Relaxed crystal structures

CsBiCdCl6 (P312), relaxed in r2SCAN+rVV10:
{"group": "P312", "cell": {"a": 6.949, "c": 7.558}, "sites": [["Cs", "1a", 0, 0, 0], ["Bi", "1d", "1/3", "2/3", 0.5], ["Cd", "1f", "2/3", "1/3", 0.5], ["Cl", "6l", 0.3797, 0.0094, 0.7045]]}

CsLi2Cl3 (Cmcm), relaxed in r2SCAN+rVV10:
{"group": "Cmcm", "cell": {"a": 9.518, "b": 11.239, "c": 5.749}, "sites": [["Cs", "4c", 0, 0.6748, 0.25], ["Li", "8e", 0.1588, 0, 0], ["Cl", "4c", 0, 0.1021, 0.25], ["Cl", "8g", 0.2871, 0.8869, 0.25]]}

CsLiBeCl4 (I-4), relaxed in r2SCAN+rVV10:
{"group": "I-4", "cell": {"a": 6.811, "c": 8.597}, "sites": [["Be", "2a", 0, 0, 0], ["Cs", "2b", 0, 0, 0.5], ["Li", "2c", 0, 0.5, 0.25], ["Cl", "8g", 0.1281, 0.2081, 0.1362]]}

CsLiBe2Cl6 (P1), relaxed in r2SCAN+rVV10:
{"group": "P1", "cell": {"a": 6.327, "b": 6.016, "c": 6.45, "alpha": 97.23, "beta": 100.55, "gamma": 102.28}, "sites": [["Cs", "1a", 0, 0, 0], ["Li", "1a", 0.1959, 0.4854, 0.6198], ["Be", "1a", 0.5969, 0.2059, 0.4838], ["Be", "1a", 0.4571, 0.6345, 0.2044], ["Cl", "1a", 0.4413, 0.7308, 0.9177], ["Cl", "1a", 0.8443, 0.4149, 0.7072], ["Cl", "1a", 0.6917, 0.8931, 0.4247], ["Cl", "1a", 0.5728, 0.3348, 0.1982], ["Cl", "1a", 0.1613, 0.5781, 0.2779], ["Cl", "1a", 0.3082, 0.1425, 0.5718]]}

CsNaBe2Cl6 (P1), relaxed in r2SCAN+rVV10:
{"group": "P1", "cell": {"a": 6.641, "b": 5.79, "c": 7.229, "alpha": 90.3, "beta": 102.8, "gamma": 110.45}, "sites": [["Cs", "1a", 0, 0, 0], ["Na", "1a", 0.2255, 0.6112, 0.6441], ["Be", "1a", 0.5563, 0.2185, 0.5317], ["Be", "1a", 0.4177, 0.6497, 0.2511], ["Cl", "1a", 0.4558, 0.792, 1.0061], ["Cl", "1a", 0.8184, 0.4314, 0.7293], ["Cl", "1a", 0.619, 0.8933, 0.4891], ["Cl", "1a", 0.5372, 0.363, 0.2703], ["Cl", "1a", 0.1045, 0.5418, 0.2661], ["Cl", "1a", 0.2701, 0.1359, 0.6083]]}

CsLiBe2Cl6 (P1), relaxed in r2SCAN+rVV10:
{"group": "P1", "cell": {"a": 6.352, "b": 8.102, "c": 9.442, "alpha": 89.42, "beta": 89.08, "gamma": 106.47}, "sites": [["Cs", "1a", 0, 0, 0], ["Cs", "1a", 0.046, 0.512, 0.4955], ["Li", "1a", 0.2193, 0.5534, 0.0669], ["Li", "1a", 0.6421, 0.8466, 0.637], ["Be", "1a", 0.6249, 0.3449, 0.1377], ["Be", "1a", 0.5002, 0.4099, 0.7907], ["Be", "1a", 0.4918, 0.9269, 0.2883], ["Be", "1a", 0.2336, 0.0533, 0.586], ["Cl", "1a", 0.5973, 0.2492, 0.9328], ["Cl", "1a", 0.2084, 0.4359, 0.8443], ["Cl", "1a", 0.3352, 0.3611, 0.2081], ["Cl", "1a", 0.4289, 0.838, 0.0917], ["Cl", "1a", 0.8689, 0.5624, 0.1461], ["Cl", "1a", 0.7354, 0.6324, 0.7701], ["Cl", "1a", 0.944, 0.0907, 0.636], ["Cl", "1a", 0.7231, 0.167, 0.2667], ["Cl", "1a", 0.4738, 0.2901, 0.5921], ["Cl", "1a", 0.2095, 0.9628, 0.3786], ["Cl", "1a", 0.309, 0.8843, 0.7145], ["Cl", "1a", 0.6014, 0.7644, 0.4043]]}

CsNaBe2Cl6 (C2/c), relaxed in r2SCAN+rVV10:
{"group": "C2/c", "cell": {"a": 12.422, "b": 12.291, "c": 6.61, "beta": 102.43}, "sites": [["Cs", "4e", 0, 0.3024, 0.25], ["Na", "4e", 0, 0.8887, 0.25], ["Be", "8f", 0.2808, 0.0812, 0.2145], ["Cl", "8f", 0.1196, 0.0634, 0.1462], ["Cl", "8f", 0.334, 0.2328, 0.2654], ["Cl", "8f", 0.3507, 0.0149, 0.9778]]}

CsNaBe2Cl6 (P1), relaxed in r2SCAN+rVV10:
{"group": "P1", "cell": {"a": 6.548, "b": 8.746, "c": 9.744, "alpha": 78.32, "beta": 92.64, "gamma": 109.77}, "sites": [["Cs", "1a", 0, 0, 0], ["Cs", "1a", 0.2089, 0.4834, 0.3793], ["Na", "1a", 0.2752, 0.6012, -0.0999], ["Na", "1a", 0.7994, 0.815, 0.6166], ["Be", "1a", 0.6775, 0.3543, 0.0581], ["Be", "1a", 0.7026, 0.4119, 0.6994], ["Be", "1a", 0.573, 0.9485, 0.2711], ["Be", "1a", 0.4118, 0.052, 0.5898], ["Cl", "1a", 0.6842, 0.2506, 0.8858], ["Cl", "1a", 0.4725, 0.5113, 0.6966], ["Cl", "1a", 0.3812, 0.3549, 0.0944], ["Cl", "1a", 0.4182, 0.8603, 0.1089], ["Cl", "1a", 0.9068, 0.5745, 0.0448], ["Cl", "1a", 0.9965, 0.5842, 0.6667], ["Cl", "1a", 1.1414, 0.0872, 0.6391], ["Cl", "1a", 0.7775, 0.1941, 0.2162], ["Cl", "1a", 0.6561, 0.2805, 0.537], ["Cl", "1a", 0.3438, 0.9461, 0.4115], ["Cl", "1a", 0.5169, 0.9087, 0.7426], ["Cl", "1a", 0.7552, 0.8115, 0.3484]]}
